Relaxed crystal structures

NaLi6NbO6 (R-3m), relaxed in r2SCAN:
{"group": "R-3m", "cell": {"a": 8.132, "c": 7.136}, "sites": [["Na", "3a", 0, 0, 0], ["Li", "18g", 0.3448, 0, 0.5], ["Nb", "3b", 0, 0, 0.5], ["O", "18h", 0.1195, 0.8805, 0.6539]]}

Na4GeO4 (P-421c), relaxed in r2SCAN:
{"group": "P-42_1c", "cell": {"a": 6.404, "c": 5.605}, "sites": [["Na", "8e", 0.4179, 0.2009, 0.9628], ["Ge", "2a", 0, 0, 0], ["O", "8e", 0.0797, 0.2164, 0.1758]]}

Na7LiGe2O8 (P1), relaxed in r2SCAN:
{"group": "P1", "cell": {"a": 5.616, "b": 5.639, "c": 8.484, "alpha": 82.89, "beta": 69.27, "gamma": 66.97}, "sites": [["Na", "1a", 0.7136, 0.2717, 0.1794], ["Na", "1a", 0.2788, 0.7023, 0.8441], ["Na", "1a", 0.5551, 0.7159, 0.4368], ["Na", "1a", 0.4643, 0.2393, 0.5761], ["Na", "1a", 0.0596, 0.2238, 0.4073], ["Na", "1a", 0.945, 0.7395, 0.6239], ["Li", "1a", 0.7544, 0.7228, 0.0174], ["Na", "1a", 0.2974, 0.2003, 0.9989], ["Ge", "1a", 0.121, 0.6998, 0.2507], ["Ge", "1a", 0.9085, 0.2413, 0.7726], ["O", "1a", 0.3003, 0.4986, 0.3824], ["O", "1a", 0.6933, 0.4349, 0.658], ["O", "1a", 0.8497, 0.9634, 0.3761], ["O", "1a", 0.1924, -0.0002, 0.6334], ["O", "1a", 0.3581, 0.7861, 0.0794], ["O", "1a", 0.7569, 0.0728, 0.9409], ["O", "1a", 0.9596, 0.5283, 0.1905], ["O", "1a", 0.0329, 0.4437, 0.8363]]}

Na7LiGe2O8 (P-1), relaxed in r2SCAN:
{"group": "P-1", "cell": {"a": 5.621, "b": 5.633, "c": 17.036, "alpha": 83.39, "beta": 69.46, "gamma": 66.93}, "sites": [["Li", "2i", 0.7195, 0.7702, 0.0024], ["Na", "2i", 0.7342, 0.2878, 0.0778], ["Na", "2i", 0.2918, 0.7311, 0.4089], ["Na", "2i", 0.5617, 0.7465, 0.2092], ["Na", "2i", 0.4681, 0.2747, 0.2782], ["Na", "2i", 0.0767, 0.2485, 0.189], ["Na", "2i", 0.9572, 0.7701, 0.2977], ["Na", "2i", 0.2711, 0.2422, 0.4939], ["Ge", "2i", 0.1219, 0.7368, 0.1152], ["Ge", "2i", 0.9106, 0.2846, 0.3735], ["O", "2i", 0.3204, 0.5363, 0.1756], ["O", "2i", 0.7095, 0.482, 0.3131], ["O", "2i", 0.8413, 0.9888, 0.1813], ["O", "2i", 0.1868, 0.0295, 0.3071], ["O", "2i", 0.3167, 0.8743, 0.0331], ["O", "2i", 0.7241, 0.1573, 0.4609], ["O", "2i", 0.9872, 0.5497, 0.0797], ["O", "2i", 0.0613, 0.4731, 0.4002]]}
